Relaxed point defects in HfZr3N (Pmn21)

Each is one defect in a periodic cell, named by the atoms that it adds and removes. Nearby atoms may have rearranged, and its site needn't be the most stable one. Unless it was free, the lattice is the bulk crystal's, which may come from another functional.

One interstitial H atom (HHf8N8Zr24), relaxed in r2SCAN with the lattice free:
41
Lattice="-6.5456 -5.6606 -5.2029 6.5456 -5.6542 5.1959 -6.5456 -5.6542 5.1959" pbc="T T T"
Zr -6.539 -6.675 -2.658
Hf -3.27 -6.652 -2.599
N -3.269 -8.467 -1.332
Zr -9.814 -10.346 -0.05
Hf -6.539 -10.326 -0.007
Zr -3.264 -10.346 -0.05
Zr -8.176 -7.616 -0.019
Zr -4.902 -7.616 -0.019
Zr -1.632 -7.62 -0.013
Zr -3.269 -4.686 -0.041
Hf 0.007 -4.679 0.005
Zr -1.632 -1.963 -0.014
N -6.539 -8.509 1.261
N 0.007 -8.547 1.262
N 0.007 -2.867 1.272
Zr -6.539 -12.294 2.552
Hf -3.262 -12.307 2.597
Zr -8.167 -9.362 2.581
Zr -4.911 -9.362 2.581
Zr -1.669 -9.354 2.578
Zr 1.682 -9.354 2.578
Zr 0.007 -6.661 2.558
Zr -6.539 -6.642 2.552
Hf -3.279 -6.642 2.601
Zr -1.632 -3.709 2.586
Zr 1.645 -3.709 2.586
H 0.007 -10.382 3.165
N -3.263 -14.121 3.864
N -3.275 -8.469 3.861
N 3.288 -8.469 3.861
Hf -6.539 -15.976 5.133
Zr -4.9 -13.274 5.183
Zr -3.264 -10.34 5.155
Hf 0.007 -10.292 5.209
Zr -4.901 -7.617 5.182
Zr -1.642 -7.603 5.184
Zr 1.655 -7.603 5.184
N 0.007 -8.501 6.471
Hf -3.254 -12.297 7.797
Zr -1.637 -9.349 7.784
Zr 1.65 -9.349 7.784

One interstitial Al atom (AlHf16N16Zr48), relaxed in r2SCAN with the lattice free:
81
Lattice="-6.5459 0.0518 -10.4575 -0.0087 0.0961 -20.9096 -13.081 -11.3462 -10.4081" pbc="T T T"
N -16.35 -8.359 -37.848
Zr -16.325 -10.245 -36.566
Zr -14.701 -7.509 -36.552
Zr -13.104 -6.537 -33.95
Zr -14.73 -9.261 -33.934
N -16.348 -8.389 -32.625
Zr -9.798 -4.547 -31.404
Zr -8.196 -1.796 -31.35
Zr -16.367 -10.264 -31.331
Hf -13.098 -10.262 -31.267
Zr -14.719 -7.541 -31.316
Zr -11.466 -7.594 -31.232
N -13.107 -8.433 -29.993
Zr -8.18 -3.565 -28.764
Zr -6.558 -0.824 -28.813
Zr -14.727 -9.312 -28.722
Zr -11.472 -9.286 -28.657
Zr -13.082 -6.543 -28.735
Hf -9.798 -6.564 -28.646
N -16.362 -8.426 -27.409
Zr -14.624 -7.725 -26.188
Zr -9.798 -4.574 -26.196
Zr -4.96 -1.819 -26.184
Zr -16.353 -10.319 -26.107
Zr -11.401 -7.569 -26.065
Hf -6.584 -4.54 -26.136
Zr -8.197 -1.841 -26.141
Hf -13.05 -10.318 -26.032
N -6.544 -2.745 -24.856
N -13.05 -8.471 -24.765
Zr -4.835 -3.62 -23.62
Zr -6.541 -0.888 -23.561
Zr -14.74 -9.307 -23.483
Zr -11.433 -9.33 -23.454
Zr -8.147 -3.6 -23.521
Hf -3.269 -0.863 -23.516
Zr -12.994 -6.612 -23.45
Hf -9.793 -6.6 -23.431
N -3.276 -2.707 -22.238
N -16.36 -8.528 -22.095
Zr -9.806 -4.615 -20.974
Zr -16.357 -10.341 -20.851
Hf -6.505 -4.606 -20.914
Zr -8.188 -1.891 -20.909
Zr -4.916 -1.889 -20.945
Hf -13.075 -10.301 -20.815
Zr -14.704 -7.599 -20.841
Zr -11.429 -7.592 -20.842
N -13.073 -8.461 -19.55
N -6.536 -2.787 -19.639
Zr -6.532 -0.896 -18.354
Zr -14.721 -9.32 -18.255
Zr -13.033 -6.579 -18.259
Zr -8.159 -3.621 -18.323
Zr -4.89 -3.624 -18.325
Hf -3.282 -0.914 -18.294
Zr -11.457 -9.334 -18.226
Hf -9.794 -6.65 -18.24
N -3.262 -2.736 -17.021
Zr -10.105 -4.558 -16.031
Hf -6.425 -4.568 -15.72
Zr -8.217 -1.929 -15.67
Zr -4.887 -1.875 -15.712
Hf -13.084 -10.299 -15.609
Zr -11.373 -7.597 -15.565
Al -8.489 -5.591 -14.375
N -6.497 -2.766 -14.423
N -13.075 -8.484 -14.335
Zr -4.852 -3.642 -13.101
Zr -6.51 -0.863 -13.142
Hf -3.231 -0.937 -13.055
Zr -11.494 -9.393 -12.988
Zr -8.051 -3.47 -12.96
Hf -10.042 -6.758 -12.727
N -3.258 -2.77 -11.794
Zr -4.928 -1.922 -10.516
Hf -6.535 -4.645 -10.428
N -6.564 -2.802 -9.199
Zr -4.926 -3.603 -7.941
Hf -3.265 -0.938 -7.861
N -3.277 -2.714 -6.64

One interstitial F atom (FHf16N16Zr48), relaxed in r2SCAN with the lattice free:
81
Lattice="-6.5358 -0.0065 -10.4059 0.0003 -0.02 -20.812 -13.0655 -11.3316 -10.4167" pbc="T T T"
Zr -16.339 -10.376 -36.497
Zr -14.712 -7.647 -36.461
Zr -14.705 -9.386 -33.856
Zr -13.074 -6.664 -33.903
Zr -16.343 -10.367 -31.291
Zr -14.713 -7.644 -31.254
Hf -13.076 -10.352 -31.243
Zr -11.445 -7.649 -31.246
Zr -9.85 -4.68 -31.203
Zr -8.171 -1.97 -31.229
N -13.079 -8.541 -29.971
Zr -14.707 -9.383 -28.653
Zr -11.441 -9.386 -28.656
Zr -13.079 -6.658 -28.689
Hf -9.796 -6.683 -28.662
Zr -8.186 -3.717 -28.636
Zr -6.546 -0.997 -28.643
N -9.804 -8.488 -27.375
Zr -16.344 -10.362 -26.085
Zr -11.432 -7.645 -26.066
Hf -13.076 -10.345 -26.045
Zr -14.719 -7.644 -26.044
Zr -9.817 -4.703 -26.043
Hf -6.553 -4.683 -26.001
Zr -8.184 -1.977 -26.029
Zr -4.91 -1.977 -26.03
N -13.062 -8.543 -24.774
N -6.55 -2.853 -24.737
Zr -14.694 -9.388 -23.452
Zr -11.433 -9.391 -23.456
Zr -13.051 -6.675 -23.536
Hf -9.804 -6.677 -23.445
Zr -8.179 -3.715 -23.427
Zr -4.916 -3.714 -23.442
Zr -6.544 -0.989 -23.448
Hf -3.272 -1.021 -23.398
N -9.807 -8.483 -22.168
N -3.273 -2.853 -22.133
Zr -16.338 -10.35 -20.886
Zr -11.449 -7.647 -20.856
Hf -13.072 -10.357 -20.832
Zr -14.689 -7.659 -20.829
Zr -9.814 -4.694 -20.838
Hf -6.549 -4.675 -20.786
Zr -8.181 -1.973 -20.826
Zr -4.914 -1.978 -20.823
N -13.074 -8.545 -19.566
N -6.553 -2.847 -19.528
Zr -13.07 -6.646 -18.3
Zr -14.706 -9.38 -18.244
Zr -11.444 -9.378 -18.248
Hf -9.806 -6.672 -18.24
Zr -8.178 -3.714 -18.219
Zr -4.921 -3.715 -18.223
Zr -6.547 -0.988 -18.24
Hf -3.278 -1.01 -18.198
N -9.81 -8.478 -16.965
N -3.282 -2.836 -16.93
Zr -11.448 -7.628 -15.651
Hf -13.077 -10.334 -15.635
Zr -9.808 -4.69 -15.622
Hf -6.546 -4.674 -15.577
Zr -8.184 -1.961 -15.624
Zr -4.911 -1.966 -15.623
N -13.08 -8.525 -14.366
N -6.545 -2.829 -14.328
Hf -9.843 -6.693 -13.09
Zr -11.446 -9.364 -13.047
Zr -8.154 -3.68 -13.036
Zr -4.921 -3.696 -13.018
Zr -6.542 -0.963 -13.046
Hf -3.276 -1.003 -12.992
N -9.8 -8.454 -11.762
F -8.207 -5.684 -11.742
N -3.279 -2.829 -11.727
Zr -4.903 -1.951 -10.417
Hf -6.527 -4.643 -10.339
N -6.535 -2.827 -9.12
Zr -4.907 -3.7 -7.81
Hf -3.273 -0.998 -7.787
N -3.277 -2.826 -6.522

One interstitial B atom (BHf16N16Zr48), relaxed in r2SCAN with the lattice free:
81
Lattice="-6.5343 -0.0105 10.4221 -0.0006 0.032 -20.8445 0.0093 -11.3292 -10.4049" pbc="T T T"
Zr -0.004 -6.616 -23.464
Zr -1.609 -9.383 -23.417
N -3.251 -8.505 -22.12
Zr -3.262 -10.349 -20.85
Zr -1.619 -7.633 -20.816
N -0.001 -2.805 -19.551
Zr -0.003 -0.941 -18.264
Zr -4.889 -9.345 -18.225
Zr -1.614 -9.347 -18.223
Hf -3.25 -6.64 -18.214
Zr -1.623 -3.669 -18.23
N -3.246 -8.458 -16.94
N -3.266 -2.794 -16.938
Zr -3.247 -10.336 -15.65
Zr -3.262 -4.666 -15.65
Hf -6.508 -10.331 -15.601
Zr -4.867 -7.62 -15.626
Zr -1.62 -7.602 -15.625
Hf 0.002 -4.648 -15.601
Zr -1.632 -1.936 -15.624
N -6.517 -8.506 -14.323
N -0.001 -2.828 -14.337
Zr -4.889 -9.369 -13.013
Zr -1.613 -9.357 -13.023
Hf -3.245 -6.65 -13.006
Zr -4.879 -3.671 -13.029
Zr -1.625 -3.694 -13.02
Hf -3.256 -0.978 -13.003
N -3.255 -8.47 -11.734
N -3.258 -2.805 -11.735
Zr -3.249 -10.355 -10.449
Hf -6.508 -10.334 -10.387
Hf 0.006 -10.336 -10.391
Zr -4.876 -7.634 -10.404
Zr -1.618 -7.627 -10.417
Hf -6.53 -4.654 -10.366
Zr -3.266 -4.676 -10.443
Zr -1.629 -1.951 -10.425
Zr -4.899 -1.947 -10.43
N -6.511 -8.517 -9.116
Zr -4.887 -9.356 -7.802
Zr -1.62 -9.36 -7.805
Hf -3.245 -6.653 -7.82
Zr -6.506 -6.623 -7.849
Zr -4.9 -3.662 -7.834
Zr -1.622 -3.669 -7.83
Hf -3.268 -0.964 -7.806
N -3.262 -2.76 -6.555
N -3.253 -8.444 -6.522
Zr -3.289 -4.628 -5.312
Hf -6.518 -10.326 -5.185
Zr -3.259 -10.341 -5.231
Zr -4.908 -7.633 -5.211
Zr -1.597 -7.638 -5.184
Hf -0.02 -4.667 -5.182
Zr -4.907 -1.939 -5.212
Zr -1.628 -1.921 -5.229
N -6.521 -8.509 -3.915
B -1.729 -5.654 -3.904
Zr -4.897 -9.383 -2.596
Zr -6.513 -6.636 -2.631
Zr -4.92 -3.69 -2.6
Zr -1.598 -3.684 -2.611
Zr -6.522 -0.973 -2.624
Hf -3.265 -1.006 -2.579
Hf -3.257 -6.723 -2.514
N -3.263 -2.851 -1.308
Zr -4.886 -7.657 0.021
Hf -6.526 -4.676 0.038
Zr -3.257 -4.697 0.007
Zr -4.895 -1.972 -0.005
Zr -1.635 -1.968 0.002
N -6.523 -8.535 1.299
N -6.522 -2.838 1.289
Zr -6.513 -6.649 2.559
Zr -4.889 -3.694 2.598
Zr -6.513 -0.968 2.576
Hf -3.258 -0.994 2.639
Zr -4.899 -1.958 5.206
N -6.526 -2.845 6.495
Zr -6.518 -0.964 7.789

One interstitial O atom (Hf16N16OZr48), relaxed in r2SCAN with the lattice free:
81
Lattice="-6.5322 0.0052 10.3931 -0.0032 0.0002 -20.7882 0.0076 -11.3143 -10.394" pbc="T T T"
Hf -0.002 -10.326 -26.004
Zr -1.623 -9.362 -23.414
N -3.251 -8.467 -22.127
Zr -3.252 -10.34 -20.838
Zr -1.621 -7.617 -20.817
Zr -4.897 -9.359 -18.226
Zr -1.613 -9.355 -18.21
Hf -3.256 -6.659 -18.205
Zr -1.614 -3.707 -18.215
N -3.269 -8.472 -16.932
N -3.248 -2.822 -16.932
Zr -3.228 -10.342 -15.662
Hf -0.034 -10.331 -15.589
Zr -4.891 -7.612 -15.623
Zr -1.634 -7.605 -15.625
Zr -3.26 -4.688 -15.643
Zr -1.625 -1.963 -15.617
O -1.607 -11.31 -14.325
N -6.522 -8.508 -14.337
N 0.002 -8.526 -14.331
Zr -6.516 -6.636 -13.051
Zr -4.89 -9.355 -13.022
Zr -1.65 -9.404 -13.042
Hf -3.261 -6.653 -12.999
Zr -4.892 -3.697 -13.018
Zr -1.618 -3.7 -13.019
Hf -3.248 -0.998 -12.992
N -3.246 -8.468 -11.743
N -3.256 -2.817 -11.731
Zr -3.258 -10.342 -10.461
Hf -6.524 -10.319 -10.404
Hf 0.003 -10.32 -10.424
Zr -4.884 -7.619 -10.423
Zr -1.622 -7.619 -10.427
Hf -6.518 -4.663 -10.402
Zr -3.251 -4.683 -10.443
Zr -4.885 -1.956 -10.424
Zr -1.625 -1.961 -10.414
N -6.517 -8.503 -9.135
N -6.515 -2.846 -9.133
Zr -4.892 -9.368 -7.822
Zr -1.622 -9.362 -7.828
Hf -3.253 -6.661 -7.808
Zr -6.518 -6.634 -7.849
Zr -4.885 -3.701 -7.823
Zr -1.613 -3.705 -7.816
Zr -6.518 -0.976 -7.849
Hf -3.25 -1 -7.79
N -3.26 -8.477 -6.537
N -3.243 -2.822 -6.527
Zr -3.255 -10.349 -5.258
Zr -3.261 -4.69 -5.254
Zr -4.894 -7.629 -5.229
Zr -1.626 -7.625 -5.224
Hf -6.516 -4.662 -5.201
Zr -4.887 -1.963 -5.228
Zr -1.651 -1.92 -5.197
N -6.516 -2.84 -3.934
Zr -6.526 -6.643 -2.653
Zr -0.014 -0.986 -2.653
Zr -4.887 -9.355 -2.609
Hf -3.258 -6.653 -2.611
Zr -4.885 -3.704 -2.628
Zr -1.623 -3.721 -2.618
Zr -6.525 -0.975 -2.643
Hf -3.201 -0.998 -2.598
N -3.261 -2.816 -1.34
Zr -4.884 -7.614 -0.028
Hf -6.525 -4.66 -0.007
Zr -3.252 -4.681 -0.048
Zr -4.887 -1.957 -0.03
Zr -1.613 -1.97 -0.032
N -6.52 -8.506 1.253
N -6.515 -2.842 1.262
Zr -6.526 -6.635 2.54
Zr -4.883 -3.704 2.565
Zr -6.522 -0.981 2.564
Hf -3.243 -1.003 2.585
Zr -4.884 -1.964 5.147
Hf -6.525 -4.653 5.187
N -6.523 -2.833 6.456

One interstitial Zn atom (Hf16N16ZnZr48), relaxed in r2SCAN with the lattice free:
81
Lattice="-6.5398 -0.0357 10.4498 -0.0036 0.0892 -20.9019 0.0137 -11.3443 -10.4024" pbc="T T T"
Zr -1.645 -9.306 -23.474
N -3.278 -8.521 -22.098
Hf -0.01 -4.601 -20.886
Zr -3.276 -10.334 -20.849
Hf 0.007 -10.298 -20.812
Zr -1.623 -7.593 -20.837
N -0.034 -2.762 -19.648
N 0.008 -8.461 -19.548
Zr -0.02 -0.878 -18.357
Zr -1.643 -3.616 -18.303
Zr -4.924 -9.328 -18.208
Zr -1.637 -9.322 -18.248
Hf -3.254 -6.61 -18.192
N -3.274 -2.732 -17.022
N -3.259 -8.456 -16.938
Zr -3.238 -10.333 -15.652
Zr -3.267 -4.625 -15.739
Hf -0.039 -4.591 -15.681
Zr -1.662 -1.891 -15.685
Hf -6.511 -10.346 -15.58
Hf -0.001 -10.301 -15.605
Zr -4.857 -7.606 -15.612
Zr -1.613 -7.603 -15.638
N -0.012 -2.794 -14.402
N -6.513 -8.493 -14.315
N 0.007 -8.483 -14.333
Zr -4.868 -3.64 -13.104
Zr -1.618 -3.648 -13.067
Hf -3.249 -0.937 -13.061
Zr -0.007 -0.932 -13.109
Zr -4.89 -9.364 -13.006
Zr -1.638 -9.353 -13.022
Zr -6.456 -6.642 -12.989
Hf -3.249 -6.64 -12.981
Zr -0.003 -6.63 -13.04
N -3.271 -2.762 -11.796
N -3.26 -8.48 -11.715
Zr -3.276 -4.658 -10.522
Zr -4.939 -1.915 -10.513
Zr -1.654 -1.934 -10.457
Zr -3.278 -10.354 -10.423
Hf -0.01 -10.354 -10.36
Zr -4.887 -7.628 -10.392
Zr -1.63 -7.631 -10.407
N -0.003 -2.835 -9.185
N -0.015 -8.523 -9.088
Zr -1.628 -3.67 -7.865
Zr -4.937 -3.605 -7.935
Hf -3.276 -0.935 -7.866
Zr -4.911 -9.369 -7.776
Zr -1.636 -9.399 -7.814
Hf -3.25 -6.682 -7.789
Zr -6.495 -6.618 -7.805
N -3.291 -2.709 -6.636
N -3.267 -8.508 -6.499
Zr -3.537 -4.587 -5.54
Zr -1.541 -7.79 -5.273
Zr -4.964 -1.906 -5.277
Zr -3.265 -10.399 -5.2
Zr -1.675 -1.968 -5.224
Zr -4.845 -7.639 -5.128
Zn -1.955 -5.641 -3.926
Zr -4.86 -3.696 -2.701
Hf -3.273 -0.959 -2.612
Zr -4.948 -9.426 -2.541
Zr -1.536 -3.546 -2.52
Hf -3.462 -6.797 -2.303
N -3.278 -2.799 -1.337
Hf -6.521 -4.686 -0.012
Zr -3.266 -4.688 -0.04
Zr -4.919 -1.972 -0.041
Zr -1.655 -1.94 0.01
Zr -4.919 -7.714 0.114
Zr -6.538 -0.982 2.549
Zr -6.527 -6.674 2.625
Zr -4.895 -3.709 2.575
Hf -3.286 -1.001 2.609
Hf -6.451 -4.664 5.171
Zr -4.899 -1.968 5.191
N -6.519 -2.87 6.48
Zr -6.521 -0.96 7.761
